Relaxed structures: P63/mmc Nb2AlC(0001) on R-3c GaF3(0001)

9 cells of Nb2AlC(0001) on 4 of GaF3(0001), with [2-1-10] along [1-210]; the film is strained by +4.0% and +4.0% in the plane and −3.6% along its normal. The learned potential PET-MAD placed the film on the substrate, for up to three pairs of terminations. DFT then relaxed up to 6 Å on each side of the interface, with the rest of the substrate held and the rest of the film rigid, and the same atoms of each slab alone.

The interface (18 Al, 18 C, 108 F, 36 Ga and 36 Nb atoms), relaxed in r2SCAN+rVV10:
216
Lattice="-9.6583 0 0 4.8291 -8.3643 0 0 0 46.08" pbc="T T F"
F 2.479 -6.597 6.611
F 0.064 -2.415 6.611
F -1.402 -7.274 6.819
F -3.817 -3.092 6.819
F -4.212 -7.075 7.203
F -6.627 -2.893 7.203
Ga -2.645 -7.053 8.002
Ga -5.06 -2.871 8.002
Ga 2.52 -6.931 8.274
Ga 0.105 -2.749 8.274
F -0.621 -4.233 9.053
F -3.035 -0.051 9.053
F 1.489 -5.698 9.169
F -5.48 -4.319 9.164
F -0.926 -1.516 9.169
F -7.895 -0.137 9.164
F -0.976 -6.828 9.271
F -3.242 -5.717 9.251
F -3.391 -2.646 9.271
F -5.657 -1.535 9.251
F 3.972 -6.907 9.351
F 1.558 -2.725 9.351
Ga -4.754 -5.56 10.35
Ga -0.062 -5.63 10.299
Ga -7.169 -1.378 10.35
Ga -2.477 -1.447 10.299
F -4.156 -6.976 11.44
F 0.671 -6.984 11.405
F -6.333 -5.432 11.415
F -1.544 -5.421 11.43
F 0.876 -4.367 11.377
F -3.943 -4.28 11.439
F -6.571 -2.794 11.44
F -1.744 -2.802 11.405
F -8.748 -1.25 11.415
F -3.959 -1.239 11.43
F -1.539 -0.184 11.377
F -6.358 -0.098 11.439
Ga 0.004 -8.352 12.533
Ga -2.41 -4.17 12.533
Ga 2.405 -4.194 12.511
Ga -0.009 -0.012 12.511
F -3.293 -8.237 13.613
F 1.536 -8.237 13.613
F -0.879 -7.098 13.613
F 3.951 -7.098 13.613
F -3.072 -5.576 13.613
F 1.757 -5.576 13.613
F -5.708 -4.054 13.613
F -0.879 -4.054 13.613
F -3.293 -2.916 13.613
F 1.536 -2.916 13.613
F -5.487 -1.394 13.613
F -0.657 -1.394 13.613
Ga -2.415 -6.97 14.712
Ga 2.415 -6.97 14.712
Ga -4.829 -2.788 14.712
Ga 0 -2.788 14.712
F -3.95 -6.843 15.811
F 0.879 -6.843 15.811
F -1.536 -5.704 15.811
F 3.293 -5.704 15.811
F -4.172 -4.182 15.811
F 0.657 -4.182 15.811
F -6.365 -2.66 15.811
F -1.536 -2.66 15.811
F -3.951 -1.522 15.811
F 0.879 -1.522 15.811
F -6.586 0 15.811
F -1.757 0 15.811
Ga -4.829 -5.576 16.91
Ga 0 -5.576 16.91
Ga -7.244 -1.394 16.91
Ga -2.415 -1.394 16.91
F -5.487 -6.97 18.009
F -0.657 -6.97 18.009
F -3.293 -5.449 18.009
F 1.536 -5.449 18.009
F -5.708 -4.31 18.009
F -0.879 -4.31 18.009
F -7.901 -2.788 18.009
F -3.072 -2.788 18.009
F -5.708 -1.266 18.009
F -0.879 -1.266 18.009
F -8.122 -0.128 18.009
F -3.293 -0.128 18.009
Ga -2.415 -4.182 19.107
Ga 2.415 -4.182 19.107
Ga -4.829 0 19.107
Ga 0 0 19.107
F -1.536 -8.237 20.206
F 3.293 -8.237 20.206
F -3.95 -7.098 20.206
F 0.879 -7.098 20.206
F -1.757 -5.576 20.206
F 3.072 -5.576 20.206
F -3.95 -4.054 20.206
F 0.879 -4.054 20.206
F -6.365 -2.916 20.206
F -1.536 -2.916 20.206
F -4.172 -1.394 20.206
F 0.657 -1.394 20.206
Ga -2.42 -6.962 21.275
Ga 2.422 -6.97 21.31
Ga -4.822 -2.793 21.308
Ga -0.009 -2.795 21.307
F -8.094 -2.636 22.325
F 1.784 -8.352 22.424
F -3.104 -8.329 22.375
F -0.924 -6.876 22.422
F -5.692 -6.834 22.405
F 1.49 -5.752 22.392
F -3.252 -5.72 22.434
F -5.423 -4.195 22.421
F -0.692 -4.209 22.382
F -3.308 -2.641 22.427
F -0.901 -1.55 22.404
F -5.699 -1.476 22.356
Ga -7.231 -1.336 23.417
Ga -4.771 -5.62 23.529
Ga -0.069 -5.606 23.489
Ga -2.424 -1.383 23.533
F 0.828 -4.222 24.384
F -6.532 -2.746 24.434
F -6.373 -5.46 24.515
F -8.777 -1.343 24.467
F 0.598 -6.97 24.591
F -1.756 -2.761 24.641
F -3.954 -1.256 24.639
F -4.216 -7.013 24.701
F -3.929 -4.382 24.671
F -6.435 -0.167 24.696
F -1.544 -0.142 24.653
F -1.474 -5.406 24.768
Ga 2.358 -4.116 25.398
Ga 0.068 -0.214 25.747
Ga -0.019 -8.356 25.817
Ga -2.412 -4.094 25.872
F 1.648 -5.457 26.532
F 1.378 -2.897 26.502
F -5.855 -3.839 26.585
F -2.467 -6.726 27.205
F -5.674 -6.554 27.243
F -2.433 -1.169 27.244
Nb -2.47 -3.069 28.439
Nb -0.759 -0.266 28.416
Nb -4.132 -0.235 28.44
Nb -0.805 -5.808 28.491
Nb 2.3 -5.828 28.493
Nb -4.07 -5.736 28.529
Nb -5.656 -3.008 28.491
Nb 0.759 -2.968 28.485
Nb -7.295 -0.229 28.489
C -0.887 -7.666 29.611
C 2.377 -7.68 29.555
C -4.04 -7.639 29.589
C -5.731 -4.875 29.593
C -2.41 -4.902 29.613
C 0.745 -4.813 29.605
C -7.279 -2.108 29.604
C -4.07 -2.087 29.596
C -0.845 -2.117 29.599
Nb -5.675 -6.759 30.776
Nb -2.469 -6.726 30.793
Nb 0.754 -6.735 30.783
Nb -7.294 -3.962 30.789
Nb -4.065 -3.951 30.798
Nb -0.869 -3.945 30.79
Nb -2.454 -1.151 30.776
Nb -8.903 -1.142 30.792
Nb -5.689 -1.141 30.797
Al -4.077 -5.803 32.995
Al -0.858 -5.803 32.995
Al 2.362 -5.803 32.995
Al -5.687 -3.015 32.995
Al -2.467 -3.015 32.995
Al 0.752 -3.015 32.995
Al -7.296 -0.227 32.995
Al -4.077 -0.227 32.995
Al -0.858 -0.227 32.995
Nb -5.685 -6.731 35.155
Nb -2.466 -6.731 35.155
Nb 0.754 -6.731 35.155
Nb -7.295 -3.943 35.155
Nb -4.076 -3.943 35.155
Nb -0.856 -3.943 35.155
Nb -8.905 -1.155 35.155
Nb -5.685 -1.155 35.155
Nb -2.466 -1.155 35.155
C -4.076 -7.66 36.342
C -0.857 -7.66 36.342
C 2.363 -7.66 36.342
C -5.686 -4.872 36.342
C -2.466 -4.872 36.342
C 0.753 -4.872 36.342
C -7.295 -2.084 36.342
C -4.076 -2.084 36.342
C -0.857 -2.084 36.342
Nb -4.076 -5.803 37.533
Nb -0.856 -5.803 37.533
Nb 2.363 -5.803 37.533
Nb -5.685 -3.015 37.533
Nb -2.466 -3.015 37.533
Nb 0.753 -3.015 37.533
Nb -7.295 -0.227 37.533
Nb -4.076 -0.227 37.533
Nb -0.856 -0.227 37.533
Al -5.678 -6.726 39.68
Al -2.459 -6.726 39.68
Al 0.76 -6.726 39.68
Al -7.288 -3.938 39.68
Al -4.069 -3.938 39.68
Al -0.849 -3.938 39.68
Al -8.898 -1.15 39.68
Al -5.679 -1.15 39.68
Al -2.459 -1.15 39.68

The strained slab of P63/mmc Nb2AlC(0001) alone (18 Al, 18 C and 36 Nb atoms), relaxed in r2SCAN+rVV10:
72
Lattice="-9.6583 0 0 4.8291 -8.3643 0 0 0 25.6" pbc="T T F"
Nb -5.046 -5.955 7.185
Nb -1.827 -5.955 7.185
Nb 1.393 -5.955 7.185
Nb -6.656 -3.167 7.185
Nb -3.436 -3.167 7.185
Nb -0.217 -3.167 7.185
Nb -8.265 -0.379 7.185
Nb -5.046 -0.379 7.185
Nb -1.827 -0.379 7.185
C -5.043 -7.815 8.271
C -1.824 -7.815 8.271
C 1.396 -7.815 8.271
C -6.653 -5.027 8.271
C -3.434 -5.027 8.271
C -0.214 -5.027 8.271
C -8.263 -2.239 8.271
C -5.043 -2.239 8.271
C -1.824 -2.239 8.271
Nb -3.433 -6.886 9.489
Nb -0.213 -6.886 9.489
Nb 3.006 -6.886 9.489
Nb -5.043 -4.098 9.489
Nb -1.823 -4.098 9.489
Nb 1.396 -4.098 9.489
Nb -6.652 -1.31 9.489
Nb -3.433 -1.31 9.489
Nb -0.213 -1.31 9.489
Al -5.047 -5.955 11.693
Al -1.828 -5.955 11.693
Al 1.392 -5.955 11.693
Al -6.657 -3.167 11.693
Al -3.438 -3.167 11.693
Al -0.218 -3.167 11.693
Al -8.267 -0.379 11.693
Al -5.047 -0.379 11.693
Al -1.828 -0.379 11.693
Nb -3.436 -6.883 13.853
Nb -0.217 -6.883 13.853
Nb 3.003 -6.883 13.853
Nb -5.046 -4.095 13.853
Nb -1.826 -4.095 13.853
Nb 1.393 -4.095 13.853
Nb -6.656 -1.307 13.853
Nb -3.436 -1.307 13.853
Nb -0.217 -1.307 13.853
C -5.046 -7.812 15.039
C -1.827 -7.812 15.039
C 1.393 -7.812 15.039
C -6.656 -5.024 15.039
C -3.437 -5.024 15.039
C -0.217 -5.024 15.039
C -8.266 -2.236 15.039
C -5.046 -2.236 15.039
C -1.827 -2.236 15.039
Nb -5.046 -5.955 16.23
Nb -1.826 -5.955 16.23
Nb 1.393 -5.955 16.23
Nb -6.656 -3.167 16.23
Nb -3.436 -3.167 16.23
Nb -0.217 -3.167 16.23
Nb -8.265 -0.379 16.23
Nb -5.046 -0.379 16.23
Nb -1.827 -0.379 16.23
Al -3.429 -6.878 18.378
Al -0.21 -6.878 18.378
Al 3.01 -6.878 18.378
Al -5.039 -4.09 18.378
Al -1.82 -4.09 18.378
Al 1.4 -4.09 18.378
Al -6.649 -1.302 18.378
Al -3.429 -1.302 18.378
Al -0.21 -1.302 18.378

The interface (18 Al, 18 C, 108 F, 36 Ga and 36 Nb atoms), relaxed in r2SCAN+rVV10:
216
Lattice="-9.6583 0 0 4.8291 -8.3643 0 0 0 46.08" pbc="T T F"
F 2.479 -6.597 6.644
F 0.064 -2.415 6.644
F -1.402 -7.274 6.852
F -3.817 -3.092 6.852
F -4.212 -7.075 7.236
F -6.627 -2.893 7.236
Ga -2.645 -7.053 8.035
Ga -5.06 -2.871 8.035
Ga 2.52 -6.931 8.307
Ga 0.105 -2.749 8.307
F -0.621 -4.233 9.086
F -3.035 -0.051 9.086
F 1.489 -5.698 9.202
F -5.48 -4.319 9.196
F -0.926 -1.516 9.202
F -7.895 -0.137 9.196
F -0.976 -6.828 9.304
F -3.242 -5.717 9.284
F -3.391 -2.646 9.304
F -5.657 -1.535 9.284
F 3.972 -6.907 9.383
F 1.558 -2.725 9.383
Ga -0.062 -5.63 10.332
Ga -2.477 -1.447 10.332
Ga -4.754 -5.56 10.383
Ga -7.169 -1.378 10.383
F 0.671 -6.984 11.438
F -6.333 -5.432 11.448
F 0.876 -4.367 11.41
F -1.744 -2.802 11.438
F -8.748 -1.25 11.448
F -1.539 -0.184 11.41
F -4.156 -6.976 11.473
F -1.544 -5.421 11.463
F -3.943 -4.28 11.471
F -6.571 -2.794 11.473
F -3.959 -1.239 11.463
F -6.358 -0.098 11.471
Ga 2.405 -4.194 12.543
Ga -0.009 -0.012 12.543
Ga 0.004 -8.352 12.566
Ga -2.41 -4.17 12.566
F -3.293 -8.237 13.646
F 1.536 -8.237 13.646
F -0.879 -7.098 13.646
F 3.951 -7.098 13.646
F -3.072 -5.576 13.646
F 1.757 -5.576 13.646
F -5.708 -4.054 13.646
F -0.879 -4.054 13.646
F -3.293 -2.916 13.646
F 1.536 -2.916 13.646
F -5.487 -1.394 13.646
F -0.657 -1.394 13.646
Ga -2.415 -6.97 14.745
Ga 2.415 -6.97 14.745
Ga -4.829 -2.788 14.745
Ga 0 -2.788 14.745
F -3.95 -6.843 15.844
F 0.879 -6.843 15.844
F -1.536 -5.704 15.844
F 3.293 -5.704 15.844
F -4.172 -4.182 15.844
F 0.657 -4.182 15.844
F -6.365 -2.66 15.844
F -1.536 -2.66 15.844
F -3.951 -1.522 15.844
F 0.879 -1.522 15.844
F -6.586 0 15.844
F -1.757 0 15.844
Ga -4.829 -5.576 16.943
Ga 0 -5.576 16.943
Ga -7.244 -1.394 16.943
Ga -2.415 -1.394 16.943
F -5.487 -6.97 18.041
F -0.657 -6.97 18.041
F -3.293 -5.449 18.041
F 1.536 -5.449 18.041
F -5.708 -4.31 18.041
F -0.879 -4.31 18.041
F -7.901 -2.788 18.041
F -3.072 -2.788 18.041
F -5.708 -1.266 18.041
F -0.879 -1.266 18.041
F -8.122 -0.128 18.041
F -3.293 -0.128 18.041
Ga -2.415 -4.182 19.14
Ga 2.415 -4.182 19.14
Ga -4.829 0 19.14
Ga 0 0 19.14
F -1.536 -8.237 20.239
F 3.293 -8.237 20.239
F -3.95 -7.098 20.239
F 0.879 -7.098 20.239
F -1.757 -5.576 20.239
F 3.072 -5.576 20.239
F -3.95 -4.054 20.239
F 0.879 -4.054 20.239
F -6.365 -2.916 20.239
F -1.536 -2.916 20.239
F -4.172 -1.394 20.239
F 0.657 -1.394 20.239
Ga -2.417 -6.974 21.316
Ga 2.415 -6.965 21.333
Ga -4.837 -2.788 21.339
Ga 0.006 -2.79 21.34
F -5.7 -6.829 22.408
F -3.247 -5.71 22.447
F 1.496 -5.733 22.417
F -5.435 -4.194 22.438
F -0.668 -4.194 22.425
F -3.286 -2.665 22.407
F -5.729 -1.532 22.438
F -0.876 -1.501 22.402
F -3.099 -0.005 22.396
F -3.074 -8.332 22.451
F -0.912 -6.86 22.452
F -8.145 -2.604 22.458
Ga -4.772 -5.61 23.527
Ga -0.049 -5.604 23.525
Ga -2.415 -1.386 23.472
Ga -7.25 -1.324 23.565
F 0.9 -4.341 24.537
F -4.229 -7.034 24.628
F 0.654 -6.954 24.642
F -6.333 -5.441 24.559
F -3.914 -4.34 24.64
F -6.612 -2.775 24.592
F -1.666 -2.716 24.584
F -3.921 -1.382 24.611
F -1.652 -0.077 24.587
F -8.734 -1.218 24.729
F -6.272 -0.161 24.7
F -1.469 -5.379 24.784
Ga 2.415 -4.206 25.585
Ga -2.426 -3.999 25.785
Ga -4.662 -0.055 25.789
Ga -0.163 -0.009 25.809
F 2.121 -5.752 26.694
F 1.146 -3.277 26.727
F -5.869 -3.714 26.793
F -4.759 -5.938 26.913
F -2.719 -7.378 27.077
F -6.607 -1.39 27.092
Al -3.844 -6.266 28.307
Al -2.442 -3.425 28.29
Al -5.832 -2.749 28.281
Al -0.731 -0.463 28.324
Al -4.104 -0.278 28.307
Al 2.239 -6.099 28.426
Al -7.283 -0.294 28.365
Al -0.824 -6.018 28.514
Al 0.747 -3.23 28.454
Nb 2.346 -7.907 30.438
Nb -4.113 -2.314 30.378
Nb -0.907 -2.339 30.43
Nb -4.101 -7.911 30.5
Nb -0.878 -7.902 30.512
Nb -5.719 -5.099 30.512
Nb -2.505 -5.134 30.479
Nb 0.723 -5.106 30.52
Nb -7.338 -2.328 30.512
C -4.104 -4.163 31.646
C -2.506 -1.395 31.627
C -2.495 -6.976 31.701
C 0.737 -6.978 31.69
C 3.942 -6.962 31.653
C -0.891 -4.188 31.68
C 2.343 -4.186 31.686
C -5.701 -1.41 31.675
C 0.712 -1.406 31.675
Nb -2.502 -3.249 32.839
Nb -0.896 -0.471 32.845
Nb -4.109 -6.034 32.865
Nb -0.885 -6.045 32.888
Nb 2.336 -6.049 32.875
Nb 0.715 -3.253 32.873
Nb -5.699 -3.249 32.868
Nb -7.324 -0.47 32.883
Nb -4.088 -0.481 32.855
Al -4.104 -7.904 35.032
Al -0.885 -7.904 35.032
Al 2.335 -7.904 35.032
Al -5.714 -5.116 35.032
Al -2.494 -5.116 35.032
Al 0.725 -5.116 35.032
Al -7.323 -2.328 35.032
Al -4.104 -2.328 35.032
Al -0.885 -2.328 35.032
Nb -4.105 -6.046 37.211
Nb -0.885 -6.046 37.211
Nb 2.334 -6.046 37.211
Nb -5.714 -3.258 37.211
Nb -2.495 -3.258 37.211
Nb 0.725 -3.258 37.211
Nb -7.324 -0.47 37.211
Nb -4.105 -0.47 37.211
Nb -0.885 -0.47 37.211
C -2.495 -6.978 38.361
C 0.724 -6.978 38.361
C 3.943 -6.978 38.361
C -4.105 -4.189 38.361
C -0.886 -4.189 38.361
C 2.334 -4.189 38.361
C -5.715 -1.401 38.361
C -2.495 -1.401 38.361
C 0.724 -1.401 38.361
Nb -4.104 -7.909 39.501
Nb -0.885 -7.909 39.501
Nb 2.334 -7.909 39.501
Nb -5.714 -5.121 39.501
Nb -2.495 -5.121 39.501
Nb 0.725 -5.121 39.501
Nb -7.324 -2.333 39.501
Nb -4.104 -2.333 39.501
Nb -0.885 -2.333 39.501

The strained slab of P63/mmc Nb2AlC(0001) alone (18 Al, 18 C and 36 Nb atoms), relaxed in r2SCAN+rVV10:
72
Lattice="-9.6583 0 0 4.8291 -8.3643 0 0 0 25.6" pbc="T T F"
Al -4.112 -6.04 7.21
Al -0.889 -6.04 7.21
Al 2.327 -6.038 7.21
Al -5.723 -3.251 7.21
Al -2.501 -3.252 7.21
Al 0.721 -3.251 7.21
Al -7.33 -0.469 7.21
Al -4.111 -0.466 7.209
Al -0.89 -0.466 7.209
Nb -4.122 -7.894 9.361
Nb -0.903 -7.894 9.361
Nb 2.316 -7.894 9.361
Nb -5.732 -5.106 9.362
Nb -2.513 -5.106 9.361
Nb 0.707 -5.106 9.362
Nb -7.342 -2.318 9.364
Nb -4.123 -2.318 9.361
Nb -0.903 -2.318 9.361
C -2.511 -6.966 10.556
C 0.708 -6.966 10.556
C 3.928 -6.966 10.556
C -4.12 -4.178 10.556
C -0.901 -4.178 10.556
C 2.318 -4.178 10.557
C -5.73 -1.39 10.557
C -2.511 -1.39 10.556
C 0.708 -1.39 10.557
Nb -4.12 -6.037 11.745
Nb -0.9 -6.037 11.745
Nb 2.319 -6.037 11.745
Nb -5.729 -3.249 11.745
Nb -2.51 -3.249 11.745
Nb 0.709 -3.249 11.746
Nb -7.339 -0.461 11.745
Nb -4.12 -0.461 11.745
Nb -0.901 -0.461 11.745
Al -4.123 -7.894 13.912
Al -0.904 -7.894 13.912
Al 2.316 -7.894 13.912
Al -5.733 -5.106 13.912
Al -2.513 -5.106 13.912
Al 0.706 -5.106 13.912
Al -7.343 -2.318 13.912
Al -4.123 -2.318 13.912
Al -0.904 -2.318 13.912
Nb -4.124 -6.036 16.091
Nb -0.904 -6.036 16.091
Nb 2.315 -6.036 16.091
Nb -5.734 -3.248 16.091
Nb -2.514 -3.248 16.091
Nb 0.705 -3.248 16.091
Nb -7.343 -0.46 16.091
Nb -4.124 -0.46 16.091
Nb -0.904 -0.46 16.091
C -2.514 -6.967 17.242
C 0.705 -6.967 17.242
C 3.924 -6.967 17.242
C -4.124 -4.179 17.242
C -0.905 -4.179 17.242
C 2.315 -4.179 17.242
C -5.734 -1.391 17.242
C -2.514 -1.391 17.242
C 0.705 -1.391 17.242
Nb -4.123 -7.899 18.382
Nb -0.904 -7.899 18.382
Nb 2.315 -7.899 18.382
Nb -5.733 -5.11 18.382
Nb -2.514 -5.11 18.382
Nb 0.706 -5.11 18.382
Nb -7.343 -2.322 18.382
Nb -4.123 -2.322 18.382
Nb -0.904 -2.322 18.382

The interface (18 Al, 18 C, 108 F, 36 Ga and 36 Nb atoms), relaxed in r2SCAN+rVV10:
216
Lattice="-9.6583 0 0 4.8291 -8.3643 0 0 0 48" pbc="T T F"
F 2.068 -6.608 6.983
F -0.347 -2.426 6.983
Ga 1.887 -6.741 8.685
Ga -0.528 -2.559 8.685
F -0.037 -6.668 9.144
F -2.451 -2.486 9.144
F -3.871 -5.138 9.226
F -6.285 -0.956 9.226
F 3.67 -6.696 9.424
F -0.715 -4.225 9.432
F 1.255 -2.514 9.424
F -3.13 -0.043 9.432
F 1.726 -5.182 9.689
F -0.689 -1 9.689
Ga -4.861 -5.651 10.543
Ga -7.276 -1.469 10.543
Ga 0.027 -5.488 10.582
Ga -2.387 -1.306 10.582
F -4.179 -7.064 11.544
F -6.594 -2.882 11.544
F -1.561 -5.437 11.575
F -3.976 -1.255 11.575
F 0.658 -6.936 11.65
F -6.323 -5.428 11.688
F -3.998 -4.329 11.684
F -1.756 -2.754 11.65
F -8.737 -1.246 11.688
F -6.412 -0.147 11.684
F 0.803 -4.255 11.787
F -1.612 -0.072 11.787
Ga -0.02 -8.357 12.713
Ga -2.435 -4.174 12.713
Ga 4.821 -8.356 12.775
Ga 2.406 -4.174 12.775
F -3.301 -8.225 13.845
F 1.505 -8.222 13.837
F -0.892 -7.105 13.835
F -3.04 -5.587 13.822
F 1.765 -5.579 13.844
F -5.715 -4.043 13.845
F -0.91 -4.04 13.837
F -3.306 -2.922 13.835
F -5.455 -1.405 13.822
F -0.649 -1.397 13.844
F 3.966 -7.07 13.857
F 1.552 -2.888 13.857
Ga -2.415 -6.97 14.943
Ga 2.415 -6.97 14.943
Ga -4.829 -2.788 14.943
Ga 0 -2.788 14.943
F -3.95 -6.843 16.042
F 0.879 -6.843 16.042
F -1.536 -5.704 16.042
F 3.293 -5.704 16.042
F -4.172 -4.182 16.042
F 0.657 -4.182 16.042
F -6.365 -2.66 16.042
F -1.536 -2.66 16.042
F -3.951 -1.522 16.042
F 0.879 -1.522 16.042
F -6.586 0 16.042
F -1.757 0 16.042
Ga -4.829 -5.576 17.141
Ga 0 -5.576 17.141
Ga -7.244 -1.394 17.141
Ga -2.415 -1.394 17.141
F -5.487 -6.97 18.24
F -0.657 -6.97 18.24
F -3.293 -5.449 18.24
F 1.536 -5.449 18.24
F -5.708 -4.31 18.24
F -0.879 -4.31 18.24
F -7.901 -2.788 18.24
F -3.072 -2.788 18.24
F -5.708 -1.266 18.24
F -0.879 -1.266 18.24
F -8.122 -0.128 18.24
F -3.293 -0.128 18.24
Ga -2.415 -4.182 19.339
Ga 2.415 -4.182 19.339
Ga -4.829 0 19.339
Ga 0 0 19.339
F -1.536 -8.237 20.438
F 3.293 -8.237 20.438
F -3.95 -7.098 20.438
F 0.879 -7.098 20.438
F -1.757 -5.576 20.438
F 3.072 -5.576 20.438
F -3.95 -4.054 20.438
F 0.879 -4.054 20.438
F -6.365 -2.916 20.438
F -1.536 -2.916 20.438
F -4.172 -1.394 20.438
F 0.657 -1.394 20.438
Ga -2.415 -6.97 21.537
Ga 2.415 -6.97 21.537
Ga -4.829 -2.788 21.537
Ga 0 -2.788 21.537
F -5.712 -6.815 22.644
F -0.898 -6.841 22.639
F -3.302 -5.704 22.63
F -5.465 -4.179 22.634
F -0.673 -4.198 22.62
F -8.113 -2.655 22.612
F -3.295 -2.632 22.629
F -5.703 -1.515 22.64
F -0.882 -1.526 22.613
F -7.864 -0.001 22.619
F -3.092 0.001 22.621
F 1.512 -5.76 22.655
Ga -4.818 -5.57 23.742
Ga -0.037 -5.594 23.741
Ga -7.242 -1.405 23.721
Ga -2.401 -1.355 23.716
F 0.894 -4.319 24.695
F -8.831 -1.15 24.675
F -1.516 -0.033 24.717
F -4.084 -6.931 24.845
F -6.524 -2.767 24.825
F -1.802 -2.773 24.813
F 0.451 -7.037 24.881
F -1.593 -5.492 24.88
F -6.288 -5.343 24.878
F -3.948 -4.299 24.869
F -3.953 -1.385 24.858
F -6.417 -0.176 24.932
Ga -4.792 -8.336 25.909
Ga -2.405 -4.157 25.906
Ga 2.373 -4.112 25.94
Ga -4.834 -0.171 25.935
F 1.315 -2.696 26.521
F 1.616 -5.622 26.72
F -0.992 -1.317 26.763
F 1.557 -8.21 26.863
F -5.558 -6.889 26.866
F -0.871 -4.078 26.914
F -8.444 -0.197 27.345
F -3.407 -4.161 27.435
F -5.616 -0.945 27.376
F -6.338 -3.841 27.55
Ga 2.523 -6.879 27.903
Ga 0.018 -2.531 27.852
F -0.496 -7.122 28.592
F -3.568 -1.865 28.632
Nb -6.91 -3.769 29.763
Nb -3.559 -3.772 29.759
Nb -5.317 -0.908 29.78
Nb -5.234 -6.504 29.925
Nb -2.065 -6.453 29.938
Nb -8.496 -0.878 29.861
Nb -2.018 -0.908 29.929
Nb 1.144 -6.421 30.024
Nb -0.409 -3.72 30.061
C -5.253 -2.8 30.856
C -2.057 -8.341 30.988
C 4.423 -8.339 31.049
C 2.829 -5.528 31.046
C -2.091 -2.784 31.031
C 1.231 -2.737 31.024
C -3.693 -0.021 30.964
C -3.672 -5.558 31.073
C -0.515 -5.593 31.124
Nb -0.458 -7.471 32.225
Nb -3.648 -7.43 32.231
Nb 2.775 -7.428 32.222
Nb -5.26 -4.588 32.175
Nb -2.096 -4.628 32.25
Nb 1.185 -4.625 32.243
Nb -3.701 -1.86 32.167
Nb -6.842 -1.85 32.161
Nb -0.445 -1.82 32.231
Al -5.279 -6.492 34.413
Al -2.059 -6.492 34.413
Al 1.16 -6.492 34.413
Al -6.888 -3.704 34.413
Al -3.669 -3.704 34.413
Al -0.45 -3.704 34.413
Al -8.498 -0.916 34.413
Al -5.279 -0.916 34.413
Al -2.059 -0.916 34.413
Nb -3.668 -7.42 36.573
Nb -0.448 -7.42 36.573
Nb 2.771 -7.42 36.573
Nb -5.277 -4.632 36.573
Nb -2.058 -4.632 36.573
Nb 1.161 -4.632 36.573
Nb -6.887 -1.844 36.573
Nb -3.668 -1.844 36.573
Nb -0.448 -1.844 36.573
C -2.058 -8.349 37.759
C 1.161 -8.349 37.759
C 4.38 -8.349 37.759
C -3.668 -5.561 37.759
C -0.449 -5.561 37.759
C 2.771 -5.561 37.759
C -5.278 -2.773 37.759
C -2.058 -2.773 37.759
C 1.161 -2.773 37.759
Nb -5.278 -6.492 38.95
Nb -2.058 -6.492 38.95
Nb 1.161 -6.492 38.95
Nb -6.887 -3.704 38.95
Nb -3.668 -3.704 38.95
Nb -0.448 -3.704 38.95
Nb -8.497 -0.916 38.95
Nb -5.278 -0.916 38.95
Nb -2.058 -0.916 38.95
Al -3.661 -7.415 41.098
Al -0.442 -7.415 41.098
Al 2.778 -7.415 41.098
Al -5.271 -4.627 41.098
Al -2.051 -4.627 41.098
Al 1.168 -4.627 41.098
Al -6.88 -1.839 41.098
Al -3.661 -1.839 41.098
Al -0.441 -1.839 41.098
